Relaxed point defects in ScHf6N8 (Fm-3m)

Each is one defect in a periodic cell, named by the atoms that it adds and removes. Nearby atoms may have rearranged, and its site needn't be the most stable one. Unless it was free, the lattice is the bulk crystal's, which may come from another functional.

One interstitial N atom (Hf30N41Sc5), relaxed in r2SCAN with the lattice free:
76
Lattice="8.9591 0 0 -13.4387 -4.5457 -8.965 13.4387 9.0921 -4.4829" pbc="T T T"
Hf 4.47 2.258 -11.26
Hf 2.271 4.555 -11.255
N 9.005 4.559 -11.317
Hf -6.692 -0.045 -11.15
N 2.243 2.217 -11.197
N -2.242 2.302 -11.235
Hf 0.011 2.279 -11.204
N 4.467 4.559 -11.197
Hf 6.72 4.553 -11.246
N 0.014 0.015 -11.148
N -11.195 -3.893 -8.971
Hf -6.694 -2.277 -8.964
N -4.546 -2.258 -8.973
N -8.93 -2.098 -8.973
Hf -2.37 -1.967 -8.971
Sc 0.011 0.037 -8.971
N 2.19 0.032 -8.967
N -2.166 0.138 -8.982
N 0.014 2.224 -8.983
Hf 2.249 2.269 -8.973
Hf 6.731 2.3 -8.994
N 4.491 2.369 -8.994
Sc 4.474 4.55 -9.008
N 6.659 4.58 -9.005
N 11.271 4.559 -9.043
N 13.436 6.744 -8.99
Hf -0.005 -2.233 -6.764
N 0.002 0.021 -6.791
N 4.49 4.545 -6.831
Hf 6.744 4.491 -6.809
Hf 13.431 6.799 -6.762
N 15.668 6.757 -6.771
N -6.725 -2.259 -6.733
Hf -4.487 -2.24 -6.715
N -2.25 -2.197 -6.706
Hf 2.242 0.019 -6.735
Hf -2.216 0.069 -6.667
Hf 0.031 2.28 -6.738
N 2.261 2.28 -6.738
Hf 4.471 2.28 -6.738
N 6.721 2.28 -6.738
N 8.961 4.539 -6.686
Hf 11.201 4.541 -6.742
Hf 8.954 6.793 -6.712
N 11.193 6.818 -6.744
N 4.49 0.015 -6.645
Hf -6.723 -2.276 -4.505
Hf -2.243 -2.256 -4.489
N -4.482 -2.184 -4.486
N -2.3 -0.02 -4.472
Sc 4.474 0.01 -4.468
N 4.491 2.191 -4.483
Hf 2.249 2.29 -4.503
Hf 6.731 2.26 -4.483
N 8.973 2.336 -4.494
N 6.793 4.422 -4.494
Sc 8.971 4.523 -4.505
N 11.149 4.528 -4.509
Hf 15.548 6.527 -4.506
N 17.947 6.658 -4.503
Hf 11.224 6.837 -4.513
N 13.372 6.818 -4.503
N 15.682 8.453 -4.506
N 2.312 0.001 -4.434
N 4.467 0.001 -2.28
Hf 8.97 2.281 -2.272
N 11.202 2.343 -2.28
N 8.973 4.544 -2.329
Hf 11.226 4.604 -2.327
N 0.046 0 -2.16
Hf 2.271 0.004 -2.221
Hf 6.72 0.007 -2.231
Hf 4.47 2.301 -2.217
N 6.718 2.258 -2.242
Sc 0.098 0.007 -0.014
N 6.82 0.007 -0.014
